Relaxed point defects in ZrSc2Sb3IrPt2 (Imm2)

Each is one defect in a periodic cell, named by the atoms that it adds and removes. Nearby atoms may have rearranged, and its site needn't be the most stable one. Unless it was free, the lattice is the bulk crystal's, which may come from another functional.

One Zr vacancy (Ir6Pt12Sb18Sc12Zr5, charge -1, atomic moments summing to 2.2 μB), relaxed in r2SCAN:
53
Lattice="-6.7187 -6.7369 -3.1742 -8.9583 0 6.3484 -2.2396 6.7369 -9.5226" pbc="T T T"
Sb -8.955 -0.007 -9.663
Sc -6.701 2.234 -9.537
Sb -4.412 4.534 -9.497
Pt -8.958 -2.218 -7.936
Pt -8.961 2.212 -7.937
Pt -4.473 2.226 -7.933
Zr -8.954 -0.006 -6.359
Sc -4.471 4.508 -6.361
Sb -11.199 -2.259 -6.322
Sb -6.719 -2.241 -6.328
Zr -13.445 -0.009 -6.339
Sb -11.201 2.227 -6.338
Sb -6.719 2.253 -6.324
Sc -8.969 4.512 -6.347
Pt -6.721 -4.45 -4.799
Ir -15.599 -0.002 -4.756
Ir -11.191 -0.011 -4.8
Ir -6.722 -0.002 -4.809
Pt -11.205 4.437 -4.8
Pt -6.736 4.507 -4.752
Sc -11.175 -2.252 -3.182
Sc -15.674 -2.229 -3.192
Sc -6.713 -2.243 -3.176
Sb -13.418 -0.002 -3.207
Sb -8.957 -0.004 -3.202
Sb -4.488 0 -3.206
Sc -11.188 2.234 -3.183
Sc -6.732 2.241 -3.183
Sc -2.228 2.213 -3.173
Sb -8.891 -4.543 -3.144
Sb -9.027 4.534 -3.146
Pt -13.434 -2.224 -1.579
Pt -8.961 -2.235 -1.579
Pt -4.476 -2.237 -1.577
Pt -8.952 2.226 -1.579
Pt -4.474 2.229 -1.577
Sc -13.443 -4.523 0.005
Sc -8.953 -4.52 -0.021
Sb -11.199 -2.261 0.037
Sb -6.715 -2.257 0.034
Zr -13.431 -0.002 0.008
Zr -8.957 -0.008 0.03
Zr -4.47 -0.004 0
Sb -11.195 2.249 0.031
Sb -6.719 2.248 0.034
Ir -11.202 -0.004 1.547
Pt -11.211 -4.519 1.6
Ir -6.725 -0.004 1.557
Ir -2.312 -0.01 1.587
Sb -4.487 -0.007 3.135
Sb -13.495 -4.541 3.205
Sc -11.203 -2.239 3.178
Sb -8.966 -0.006 3.217

One Sb vacancy (Ir6Pt12Sb17Sc12Zr6, charge -2, atomic moments summing to 0.7 μB), loosely relaxed in r2SCAN:
53
Lattice="-6.7187 -6.7369 -3.1742 -8.9583 0 6.3484 -2.2396 6.7369 -9.5226" pbc="T T T"
Zr -8.956 0 -12.695
Sb -8.962 0.009 -9.552
Sc -6.823 2.338 -9.536
Sb -4.471 4.485 -9.496
Pt -8.964 -2.242 -7.93
Pt -8.961 2.168 -7.873
Pt -4.485 2.235 -7.935
Sc -8.941 4.521 -6.477
Zr -13.443 0.002 -6.354
Sc -4.473 4.507 -6.368
Sb -11.21 -2.264 -6.319
Sb -6.733 -2.258 -6.275
Zr -8.958 -0.03 -6.329
Sb -11.191 2.251 -6.318
Sb -6.72 2.251 -6.32
Ir -15.689 -0.003 -4.814
Ir -11.222 -0.011 -4.803
Ir -6.717 0.001 -4.797
Pt -11.184 4.513 -4.771
Pt -6.723 4.515 -4.772
Pt -6.727 -4.51 -4.737
Sc -15.69 -2.225 -3.192
Sc -11.224 -2.229 -3.192
Sb -13.477 0.028 -3.208
Sb -8.966 -0.006 -3.209
Sb -4.474 -0.001 -3.22
Sc -11.201 2.223 -3.191
Sc -6.719 2.216 -3.198
Sc -2.236 2.214 -3.187
Sb -8.958 4.477 -3.161
Sb -8.986 -4.503 -3.147
Sc -6.719 -2.234 -3.045
Pt -13.469 -2.216 -1.587
Pt -9.03 -2.228 -1.621
Pt -4.43 -2.212 -1.615
Pt -8.957 2.216 -1.592
Pt -4.494 2.214 -1.597
Sb -11.156 -6.72 -0.037
Sc -13.438 -4.499 -0.001
Sc -8.859 -4.423 -0.016
Sb -11.202 -2.253 0.027
Zr -8.872 -0.069 0.001
Zr -4.524 -0.053 0
Zr -13.436 0.001 -0.004
Sb -11.181 2.231 0.021
Sb -6.725 2.268 0.006
Ir -11.181 -0.005 1.531
Ir -2.225 -0.013 1.539
Pt -11.181 -4.499 1.592
Ir -6.702 0.123 1.626
Sc -11.173 -2.227 3.149
Sb -8.964 0.002 3.14
Sb -13.433 -4.479 3.203

One Sb vacancy (Ir6Pt12Sb17Sc12Zr6, charge -4, atomic moments summing to 0.7 μB), loosely relaxed in r2SCAN:
53
Lattice="-6.7187 -6.7369 -3.1742 -8.9583 0 6.3484 -2.2396 6.7369 -9.5226" pbc="T T T"
Sb -8.962 0.001 -9.562
Sc -6.784 2.314 -9.541
Sb -4.461 4.487 -9.507
Ir -4.452 6.707 -7.982
Pt -8.962 -2.246 -7.924
Pt -8.925 2.14 -7.887
Pt -4.462 2.235 -7.927
Sc -8.924 4.551 -6.569
Zr -13.442 0.01 -6.377
Sc -4.468 4.512 -6.377
Sb -11.215 -2.269 -6.32
Sb -6.741 -2.256 -6.251
Zr -8.958 -0.033 -6.321
Zr -4.479 0.007 -6.324
Sb -11.172 2.265 -6.334
Sb -6.712 2.25 -6.316
Ir -15.685 -0.009 -4.823
Ir -11.232 -0.005 -4.819
Ir -6.728 0.007 -4.785
Pt -11.177 4.521 -4.786
Pt -6.708 4.519 -4.785
Pt -6.743 -4.499 -4.718
Sc -15.687 -2.228 -3.203
Sc -11.26 -2.232 -3.206
Sb -13.474 0.032 -3.212
Sb -8.993 -0.021 -3.202
Sb -4.484 -0.021 -3.198
Sc -11.189 2.235 -3.205
Sc -6.731 2.215 -3.196
Sc -2.246 2.201 -3.17
Sb -8.95 4.481 -3.188
Sb -9.031 -4.512 -3.139
Sc -6.743 -2.24 -2.967
Pt -13.49 -2.19 -1.579
Pt -9.04 -2.237 -1.617
Pt -4.412 -2.249 -1.61
Pt -8.955 2.225 -1.608
Pt -4.523 2.209 -1.605
Sb -11.158 -6.679 -0.038
Sc -13.442 -4.472 0.024
Sc -8.828 -4.376 -0.031
Sb -11.216 -2.243 0.01
Zr -8.823 -0.117 0.007
Zr -4.592 -0.112 0.018
Zr -0.001 0.004 -0.006
Sb -11.157 2.215 0.031
Sb -6.738 2.271 0.039
Pt -11.173 -4.477 1.6
Ir -11.197 -0.009 1.552
Ir -6.704 0.113 1.619
Sc -11.161 -2.213 3.141
Sb -8.943 0.029 3.14
Sb -13.43 -4.475 3.202

One interstitial Zr atom (Ir6Pt12Sb18Sc12Zr7, charge +2, atomic moments summing to 1.5 μB), relaxed in r2SCAN:
55
Lattice="-6.7187 -6.7369 -3.1742 -8.9583 0 6.3484 -2.2396 6.7369 -9.5226" pbc="T T T"
Sb -8.969 0.016 -9.566
Sc -6.736 2.243 -9.538
Sb -4.48 4.48 -9.497
Pt -8.992 -2.229 -7.92
Pt -8.956 2.221 -7.927
Pt -4.477 2.263 -7.903
Sb -11.128 -2.264 -6.36
Zr -13.44 0.121 -6.43
Sc -8.955 4.504 -6.364
Sc -4.483 4.516 -6.363
Sb -6.717 -2.278 -6.321
Zr -8.956 -0.004 -6.349
Sb -11.188 2.261 -6.321
Sb -6.723 2.254 -6.325
Pt -6.722 -4.521 -4.756
Ir -15.652 -0.009 -4.821
Ir -11.235 -0.017 -4.815
Ir -6.717 -0.033 -4.833
Pt -11.236 4.511 -4.779
Zr -13.44 -2.274 -4.687
Pt -6.726 4.509 -4.709
Sc -6.703 2.083 -3.274
Sc -6.708 -2.237 -3.185
Sb -8.97 -0.01 -3.214
Sb -4.465 -0.025 -3.206
Sb -13.45 0.117 -3.161
Sc -11.185 2.228 -3.192
Sc -2.231 2.204 -3.183
Sb -9.049 4.49 -3.204
Sb -8.952 -4.499 -3.145
Sc -15.814 -2.211 -3.114
Sc -11.051 -2.245 -3.101
Pt -13.443 -2.229 -1.62
Pt -4.478 -2.23 -1.578
Pt -8.927 2.236 -1.602
Pt -4.498 2.22 -1.587
Pt -8.897 -2.227 -1.546
Sc -13.438 -4.5 0.01
Sc -8.949 -4.505 -0.015
Sb -6.699 -2.259 0.046
Sb -11.2 -2.237 0.022
Zr -13.435 -0.02 0.008
Zr -8.958 -0.014 0.004
Zr -4.454 -0.021 0.002
Zr -0.007 0.003 -0.001
Sb -11.193 2.238 0.022
Sb -6.714 2.133 0.096
Ir -11.2 0.005 1.533
Ir -2.239 -0.008 1.539
Pt -11.2 -4.458 1.557
Ir -6.713 -0.032 1.577
Sb -8.964 -0.004 3.139
Sb -4.472 -0.006 3.139
Sb -13.455 -4.47 3.208
Sc -11.202 -2.221 3.15

One interstitial Ir atom (Ir7Pt12Sb18Sc12Zr6, charge -3), loosely relaxed in r2SCAN:
55
Lattice="-6.7187 -6.7369 -3.1742 -8.9583 0 6.3484 -2.2396 6.7369 -9.5226" pbc="T T T"
Sb -8.971 0.009 -9.553
Sc -6.689 2.197 -9.547
Sb -4.485 4.495 -9.5
Pt -9.04 -2.234 -7.873
Pt -8.951 2.221 -7.945
Pt -4.467 2.302 -7.9
Zr -8.935 -0.004 -6.352
Sb -11.202 2.274 -6.355
Sc -8.968 4.503 -6.375
Sc -4.465 4.529 -6.352
Sb -11.263 -2.264 -6.26
Sb -6.72 -2.256 -6.289
Zr -13.41 -0.081 -6.333
Sb -6.717 2.235 -6.332
Pt -6.719 4.501 -4.893
Pt -6.695 -4.511 -4.758
Ir -15.746 0.039 -4.829
Ir -6.698 -0.011 -4.8
Ir -11.069 0.077 -4.84
Pt -11.248 4.525 -4.798
Ir -13.767 -2.153 -4.391
Sc -11.244 -2.24 -3.23
Sc -6.702 -2.228 -3.189
Sb -8.923 0 -3.206
Sb -4.464 -0.023 -3.231
Sb -13.344 0.117 -3.202
Sc -2.213 2.215 -3.202
Sc -11.161 2.274 -3.215
Sb -8.928 4.452 -3.18
Zr -11.178 6.717 -3.183
Sb -8.923 -4.493 -3.148
Sc -15.824 -2.24 -3.078
Sc -6.689 2.297 -3.147
Pt -8.943 -2.238 -1.594
Pt -4.469 -2.247 -1.604
Pt -4.352 2.124 -1.606
Pt -9.023 2.151 -1.571
Pt -13.447 -2.257 -1.468
Sc -13.423 -4.55 -0.044
Sc -8.955 -4.508 -0.028
Sb -11.189 -2.261 0.005
Sb -6.71 -2.289 0.017
Zr -13.431 0.01 -0.023
Zr -8.928 -0.018 0.001
Zr -4.473 -0.022 -0.002
Sb -11.214 2.246 0.033
Sb -6.664 2.218 0
Ir -11.19 -0.02 1.521
Ir -2.224 0.008 1.533
Pt -11.197 -4.503 1.566
Ir -6.723 -0.062 1.555
Sc -11.204 -2.238 3.122
Sb -8.971 -0.001 3.132
Sb -4.469 -0.002 3.122
Sb -13.417 -4.5 3.184

One interstitial Ir atom (Ir7Pt12Sb18Sc12Zr6, charge -2, atomic moments summing to 0.8 μB), loosely relaxed in r2SCAN:
55
Lattice="-6.7187 -6.7369 -3.1742 -8.9583 0 6.3484 -2.2396 6.7369 -9.5226" pbc="T T T"
Sb -8.972 0.01 -9.558
Sc -6.689 2.2 -9.547
Sb -4.481 4.49 -9.504
Pt -9.058 -2.234 -7.864
Pt -8.951 2.22 -7.948
Pt -4.466 2.29 -7.906
Zr -13.409 -0.045 -6.352
Zr -8.942 -0.003 -6.351
Sb -11.198 2.266 -6.351
Sc -8.959 4.502 -6.376
Sc -4.471 4.522 -6.361
Sb -11.256 -2.26 -6.269
Sb -6.724 -2.259 -6.292
Sb -6.716 2.238 -6.333
Pt -6.71 4.505 -4.86
Pt -6.697 -4.514 -4.759
Ir -15.725 0.04 -4.83
Ir -6.699 -0.012 -4.809
Ir -11.099 0.057 -4.833
Pt -11.241 4.519 -4.8
Ir -13.827 -2.194 -4.368
Sb -8.927 -4.49 -3.151
Sc -11.21 -2.233 -3.207
Sc -6.7 -2.23 -3.191
Sb -8.925 0.005 -3.211
Sb -4.463 -0.02 -3.232
Sb -13.353 0.094 -3.208
Sc -2.219 2.215 -3.197
Sc -11.163 2.268 -3.211
Sc -6.693 2.259 -3.174
Sb -8.934 4.458 -3.192
Zr -11.173 6.714 -3.186
Sc -15.855 -2.231 -3.053
Pt -8.937 -2.23 -1.593
Pt -4.469 -2.244 -1.605
Pt -9.004 2.167 -1.581
Pt -4.382 2.153 -1.606
Pt -13.439 -2.247 -1.477
Sc -13.423 -4.545 -0.039
Sc -8.95 -4.509 -0.032
Sb -11.184 -2.257 0.006
Sb -6.704 -2.281 0.017
Zr -13.428 0.011 -0.023
Zr -8.924 -0.012 0.001
Zr -4.465 -0.022 -0.006
Sb -11.207 2.244 0.035
Sb -6.654 2.209 0.018
Ir -11.186 -0.015 1.522
Ir -2.223 0.005 1.527
Pt -11.194 -4.501 1.562
Ir -6.713 -0.062 1.557
Sc -11.198 -2.234 3.126
Sb -8.963 0 3.129
Sb -4.466 0 3.122
Sb -13.416 -4.499 3.184

One interstitial Sb atom (Ir6Pt12Sb19Sc12Zr6, charge +1), relaxed in r2SCAN:
55
Lattice="-6.7187 -6.7369 -3.1742 -8.9583 0 6.3484 -2.2396 6.7369 -9.5226" pbc="T T T"
Sb -9.263 -0.08 -9.652
Sc -6.784 2.552 -9.663
Sb -4.501 4.482 -9.522
Sb -6.734 0.283 -8.391
Pt -9.062 -2.305 -7.945
Pt -9.056 2.237 -7.936
Pt -4.481 2.208 -7.929
Zr -13.479 0.036 -6.354
Zr -8.966 -0.038 -6.398
Sc -9.009 4.527 -6.374
Sc -4.583 4.458 -6.39
Sb -11.25 -2.261 -6.335
Sb -6.756 -2.331 -6.293
Sb -11.24 2.256 -6.331
Sb -6.79 2.365 -6.194
Ir -11.139 -0.001 -4.881
Ir -15.726 -0.042 -4.769
Ir -6.744 -0.008 -4.828
Pt -11.227 4.515 -4.773
Pt -6.754 -4.541 -4.748
Pt -6.786 4.573 -4.705
Sb -13.206 -0.104 -3.313
Sb -4.512 0.052 -3.269
Sb -8.999 -4.501 -3.17
Sc -15.713 -2.33 -3.17
Sc -11.172 -2.291 -3.211
Sc -6.748 -2.217 -3.209
Sb -8.974 -0.01 -3.238
Sc -11.204 2.248 -3.212
Sc -6.759 2.225 -3.16
Sc -2.271 2.206 -3.202
Sb -9.009 4.487 -3.126
Pt -4.522 -2.105 -1.714
Pt -13.414 -2.317 -1.569
Pt -9 -2.238 -1.612
Pt -9.009 2.202 -1.61
Pt -4.512 2.231 -1.613
Sc -13.469 -4.54 -0.014
Sc -9.033 -4.494 -0.047
Sb -11.218 -2.268 0.022
Sb -6.808 -2.226 0.018
Zr -13.457 -0.05 -0.014
Zr -8.998 -0.009 -0.029
Zr -4.551 0.001 -0.049
Zr -0.034 -0.012 -0.022
Sb -11.247 2.218 0.008
Sb -6.749 2.227 0.012
Ir -11.22 -0.011 1.513
Ir -6.78 -0.002 1.536
Ir -2.373 -0.014 1.469
Pt -11.233 -4.511 1.584
Sc -11.234 -2.216 3.134
Sb -9.007 -0.007 3.122
Sb -4.55 -0.001 3.121
Sb -13.478 -4.504 3.201

One interstitial Sb atom (Ir6Pt12Sb19Sc12Zr6, charge -1), loosely relaxed in r2SCAN:
55
Lattice="-6.7187 -6.7369 -3.1742 -8.9583 0 6.3484 -2.2396 6.7369 -9.5226" pbc="T T T"
Zr -8.952 0.009 -12.581
Sc -6.618 2.391 -9.604
Sb -4.476 4.515 -9.519
Sb -10.379 0.016 -8.863
Sb -7.639 -0.018 -8.945
Pt -4.439 2.177 -8.006
Pt -8.949 -2.459 -7.822
Pt -8.963 2.451 -7.829
Zr -13.349 0.016 -6.469
Sc -4.555 4.325 -6.421
Sb -11.206 -2.291 -6.324
Sb -6.704 -2.312 -6.31
Zr -8.935 -0.005 -6.32
Sb -6.728 2.249 -6.335
Sb -11.211 2.321 -6.306
Sc -8.987 4.566 -6.341
Ir -15.517 -0.011 -4.965
Ir -11.153 0.004 -4.841
Ir -6.69 -0.021 -4.836
Pt -6.731 4.484 -4.783
Pt -6.714 -4.541 -4.718
Pt -11.209 4.555 -4.724
Sc -15.572 -2.417 -3.252
Sb -13.348 -0.031 -3.293
Sb -8.94 -0.004 -3.251
Sb -4.486 0.012 -3.263
Sb -8.982 -4.486 -3.165
Sc -11.179 -2.231 -3.229
Sc -6.714 -2.227 -3.213
Sc -11.172 2.229 -3.219
Sc -6.714 2.212 -3.23
Sc -2.235 2.163 -3.162
Sb -8.941 4.482 -3.174
Pt -8.966 -2.166 -1.652
Pt -4.488 -2.181 -1.661
Pt -8.95 2.17 -1.654
Pt -13.413 -2.266 -1.613
Pt -4.497 2.225 -1.613
Sc -9.055 -4.312 -0.071
Zr -13.45 -0.017 -0.07
Zr -4.532 -0.001 -0.072
Sc -13.462 -4.513 -0.023
Sb -11.23 -2.211 -0.006
Sb -6.731 -2.23 -0.003
Zr -8.974 -0.003 -0.031
Sb -11.19 2.223 -0.002
Sb -6.706 2.218 0.001
Ir -2.387 0.003 1.408
Pt -11.223 -4.453 1.549
Ir -11.208 -0.007 1.515
Ir -6.784 0.007 1.512
Sc -11.199 -2.204 3.142
Sb -4.582 0.009 3.072
Sb -13.416 -4.489 3.174
Sb -8.985 0.005 3.153

One interstitial Sb atom (Ir6Pt12Sb19Sc12Zr6, charge -3), loosely relaxed in r2SCAN:
55
Lattice="-6.7187 -6.7369 -3.1742 -8.9583 0 6.3484 -2.2396 6.7369 -9.5226" pbc="T T T"
Zr -8.926 -0.008 -12.391
Sc -6.725 2.375 -9.557
Sb -4.499 4.52 -9.506
Sb -9.538 0.09 -9.447
Sb -6.825 -0.087 -8.454
Pt -8.962 -2.357 -7.868
Pt -4.43 2.299 -7.929
Pt -8.981 2.425 -7.831
Zr -13.331 0.021 -6.384
Zr -8.922 0.031 -6.403
Sc -4.526 4.523 -6.361
Sb -11.174 -2.262 -6.337
Sb -11.191 2.322 -6.287
Sb -6.7 2.334 -6.284
Sc -8.985 4.583 -6.301
Sb -6.696 -2.387 -6.221
Ir -11.075 0.014 -4.872
Ir -15.383 -0.034 -4.814
Ir -6.702 -0.009 -4.835
Pt -6.719 4.522 -4.73
Pt -11.186 4.563 -4.661
Pt -6.703 -4.585 -4.615
Sb -4.466 0.006 -3.257
Sb -8.992 -4.511 -3.153
Sc -15.603 -2.47 -3.236
Sc -11.133 -2.259 -3.213
Sc -6.721 -2.237 -3.163
Sb -13.116 -0.005 -3.233
Sb -8.908 -0.038 -3.246
Sc -6.692 2.201 -3.207
Sc -2.199 2.186 -3.161
Sc -11.134 2.264 -3.173
Sb -8.913 4.506 -3.114
Pt -4.506 -2.184 -1.651
Pt -8.92 2.131 -1.656
Pt -13.343 -2.352 -1.567
Pt -8.971 -2.231 -1.598
Pt -4.474 2.235 -1.624
Zr -13.464 -0.011 -0.075
Zr -4.587 -0.008 -0.066
Sc -13.448 -4.54 0.045
Sc -9.06 -4.459 0.001
Sb -11.206 -2.24 0.048
Sb -6.768 -2.224 0.032
Zr -8.969 -0.014 -0.007
Sb -11.196 2.235 0.03
Sb -6.689 2.209 0.022
Ir -2.543 -0.003 1.442
Ir -11.167 -0.014 1.547
Pt -11.216 -4.474 1.622
Ir -6.793 0.009 1.571
Sc -11.186 -2.211 3.19
Sb -8.983 0 3.217
Sb -4.569 0.014 3.158
Sb -13.405 -4.532 3.258

One interstitial Sb atom (Ir6Pt12Sb19Sc12Zr6, charge -2, atomic moments summing to 0.7 μB), loosely relaxed in r2SCAN:
55
Lattice="-6.7187 -6.7369 -3.1742 -8.9583 0 6.3484 -2.2396 6.7369 -9.5226" pbc="T T T"
Zr -8.956 0.005 -12.576
Sc -6.647 2.396 -9.582
Sb -4.48 4.51 -9.516
Sb -10.382 0.001 -8.866
Sb -7.622 -0.04 -8.944
Pt -4.434 2.162 -8.013
Pt -8.947 -2.468 -7.826
Pt -8.97 2.474 -7.809
Zr -13.348 0.017 -6.471
Sc -4.547 4.317 -6.432
Sb -11.198 -2.292 -6.325
Sb -6.71 -2.313 -6.304
Zr -8.933 -0.001 -6.333
Sb -11.215 2.326 -6.305
Sb -6.724 2.256 -6.333
Sc -8.985 4.583 -6.334
Ir -15.522 -0.003 -4.973
Ir -11.162 0.003 -4.841
Ir -6.679 -0.023 -4.83
Pt -6.731 4.489 -4.781
Pt -6.714 -4.543 -4.711
Pt -11.209 4.558 -4.724
Sc -15.58 -2.432 -3.265
Sb -13.356 -0.035 -3.297
Sb -8.941 -0.012 -3.267
Sb -4.483 0.012 -3.261
Sb -8.983 -4.483 -3.163
Sc -11.18 -2.228 -3.23
Sc -6.714 -2.227 -3.206
Sc -11.175 2.226 -3.218
Sc -6.71 2.217 -3.232
Sc -2.233 2.162 -3.164
Sb -8.941 4.485 -3.173
Pt -8.971 -2.166 -1.663
Pt -4.482 -2.182 -1.666
Pt -8.95 2.158 -1.67
Pt -13.418 -2.263 -1.613
Pt -4.485 2.223 -1.613
Sc -9.036 -4.307 -0.055
Zr -13.448 -0.019 -0.071
Zr -4.536 -0.006 -0.07
Sc -13.466 -4.507 -0.025
Sb -11.228 -2.213 -0.008
Sb -6.738 -2.229 0.002
Zr -8.975 -0.006 -0.037
Sb -11.19 2.219 -0.002
Sb -6.698 2.226 -0.006
Ir -2.388 0.01 1.404
Ir -11.206 -0.012 1.52
Ir -6.786 0.017 1.518
Pt -11.229 -4.448 1.551
Sc -11.197 -2.205 3.146
Sb -4.578 0.017 3.073
Sb -13.417 -4.486 3.178
Sb -8.985 0.007 3.155

Sc in place of one Ir atom (Ir5Pt12Sb18Sc13Zr6, charge -4, atomic moments summing to 1.5 μB), relaxed in r2SCAN:
54
Lattice="-6.7187 -6.7369 -3.1742 -8.9583 0 6.3484 -2.2396 6.7369 -9.5226" pbc="T T T"
Ir -11.095 -0.013 -11.146
Sb -8.926 -0.019 -9.56
Sb -13.38 0.012 -9.543
Sc -6.736 2.252 -9.548
Sb -4.49 4.48 -9.485
Pt -8.945 -2.223 -7.932
Pt -8.948 2.166 -7.935
Pt -4.494 2.228 -7.933
Zr -13.421 0.002 -6.373
Sc -4.465 4.516 -6.355
Sb -11.171 -2.259 -6.317
Sb -6.727 -2.25 -6.302
Zr -8.954 -0.013 -6.341
Zr -4.498 0.012 -6.338
Sb -6.721 2.247 -6.3
Sb -11.183 2.255 -6.31
Sc -8.946 4.469 -6.322
Ir -15.666 0.01 -4.812
Ir -11.213 -0.007 -4.814
Ir -6.745 -0.006 -4.798
Pt -6.743 -4.47 -4.714
Pt -11.233 4.484 -4.724
Pt -6.674 4.478 -4.708
Sb -8.974 -4.503 -3.15
Sc -11.237 -2.253 -3.198
Sc -15.652 -2.247 -3.204
Sb -13.451 0.023 -3.223
Sb -8.997 -0.008 -3.199
Sb -4.508 0.002 -3.201
Sc -11.211 2.222 -3.193
Sc -2.214 2.197 -3.194
Sb -8.963 4.502 -3.159
Sc -6.732 -2.22 -3.139
Sc -6.726 2.217 -3.148
Pt -9.014 -2.272 -1.638
Pt -4.466 -2.258 -1.628
Pt -13.455 -2.154 -1.595
Pt -8.999 2.278 -1.637
Pt -4.459 2.257 -1.634
Zr -9.022 0.007 -0.057
Sc -8.926 -4.505 -0.021
Sc -13.438 -4.442 0.016
Sb -11.206 -2.242 0.031
Sb -6.733 -2.233 0.045
Zr -4.455 -0.005 -0.013
Sb -6.726 2.223 0.044
Sb -11.213 2.257 0.025
Ir -11.29 0.012 1.548
Pt -11.152 -4.474 1.634
Sc -6.674 0.001 1.597
Sb -8.947 0.006 3.111
Sb -13.424 -4.484 3.186
Sc -11.181 -2.191 3.156
Zr -8.945 0.006 6.319

Sc in place of one Ir atom (Ir5Pt12Sb18Sc13Zr6, charge +1, atomic moments summing to 0.7 μB), relaxed in r2SCAN:
54
Lattice="-6.7187 -6.7369 -3.1742 -8.9583 0 6.3484 -2.2396 6.7369 -9.5226" pbc="T T T"
Sb -8.935 -0.014 -9.571
Sb -13.319 0.018 -9.525
Sc -6.715 2.215 -9.548
Sb -4.478 4.465 -9.482
Pt -8.96 -2.223 -7.935
Pt -8.953 2.179 -7.94
Pt -4.481 2.234 -7.94
Zr -13.421 0 -6.354
Zr -8.954 0.004 -6.356
Zr -4.496 0.003 -6.367
Sc -4.457 4.512 -6.359
Sb -11.186 -2.242 -6.318
Sb -6.75 -2.233 -6.322
Sb -11.212 2.235 -6.319
Sb -6.692 2.239 -6.319
Sc -8.96 4.266 -6.202
Ir -15.665 0.004 -4.818
Ir -11.196 0.001 -4.808
Ir -6.73 0.004 -4.802
Pt -6.739 -4.459 -4.726
Pt -11.229 4.48 -4.724
Pt -6.693 4.486 -4.724
Sc -15.666 -2.218 -3.197
Sc -11.216 -2.215 -3.205
Sc -6.72 -2.223 -3.19
Sb -13.439 0.012 -3.222
Sb -8.959 0.005 -3.226
Sb -4.51 0.004 -3.227
Sc -11.2 2.222 -3.189
Sc -6.723 2.237 -3.187
Sc -2.261 2.233 -3.187
Sb -8.959 -4.469 -3.145
Sb -8.957 4.495 -3.126
Pt -13.45 -2.186 -1.585
Pt -9.01 -2.223 -1.619
Pt -4.441 -2.237 -1.621
Pt -8.999 2.238 -1.609
Pt -4.453 2.238 -1.617
Zr -9.076 0.011 -0.07
Zr -4.348 -0.003 -0.083
Sc -8.918 -4.507 -0.02
Sb -11.198 -2.253 0.027
Sb -6.723 -2.265 -0.014
Sb -6.725 2.237 0.031
Sb -11.217 2.28 0.03
Sc -13.448 -4.318 0.103
Ir -11.271 0.009 1.499
Ir -2.162 0.002 1.505
Pt -11.183 -4.465 1.617
Sc -6.704 -0.065 1.69
Sb -13.437 -4.495 3.21
Sc -11.207 -2.216 3.161
Sb -9.058 0.025 3.158
Zr -8.947 0.003 6.333

Sc in place of one Ir atom (Ir5Pt12Sb18Sc13Zr6, charge -1, atomic moments summing to 2.2 μB), relaxed in r2SCAN:
54
Lattice="-6.7187 -6.7369 -3.1742 -8.9583 0 6.3484 -2.2396 6.7369 -9.5226" pbc="T T T"
Sb -8.934 -0.014 -9.564
Sb -13.364 0.003 -9.532
Sc -6.722 2.227 -9.545
Sb -4.485 4.475 -9.482
Ir -4.399 6.734 -7.992
Pt -8.956 -2.221 -7.933
Pt -8.955 2.174 -7.931
Pt -4.488 2.232 -7.933
Zr -13.422 -0.001 -6.357
Sc -4.464 4.514 -6.356
Sb -11.183 -2.247 -6.321
Sb -6.737 -2.238 -6.313
Zr -8.954 -0.006 -6.345
Zr -4.492 0.01 -6.35
Sb -11.2 2.242 -6.315
Sb -6.713 2.248 -6.311
Sc -8.972 4.394 -6.277
Ir -15.665 0.003 -4.812
Ir -11.204 -0.001 -4.807
Ir -6.732 0.001 -4.801
Pt -6.741 -4.47 -4.725
Pt -11.226 4.477 -4.722
Pt -6.695 4.483 -4.719
Sc -15.664 -2.226 -3.196
Sc -11.216 -2.223 -3.2
Sc -6.722 -2.225 -3.172
Sb -13.444 0.017 -3.218
Sb -8.969 0 -3.212
Sb -4.502 0.002 -3.213
Sc -11.205 2.22 -3.187
Sc -6.719 2.229 -3.173
Sc -2.233 2.219 -3.19
Sb -8.961 -4.483 -3.144
Sb -8.959 4.494 -3.138
Pt -13.45 -2.17 -1.585
Pt -9.008 -2.242 -1.619
Pt -4.456 -2.249 -1.623
Pt -8.995 2.253 -1.616
Pt -4.447 2.254 -1.627
Zr -4.391 0.005 -0.053
Sc -8.933 -4.515 -0.019
Sb -11.203 -2.253 0.033
Sb -6.727 -2.286 0.006
Zr -9.032 0.009 -0.037
Sb -11.213 2.269 0.032
Sb -6.718 2.271 0.02
Sc -13.459 -4.396 0.052
Ir -11.266 0.007 1.528
Pt -11.175 -4.479 1.621
Sc -6.7 -0.012 1.588
Sb -8.997 0.002 3.143
Sb -13.431 -4.494 3.198
Sc -11.196 -2.214 3.16
Zr -8.949 0.002 6.331
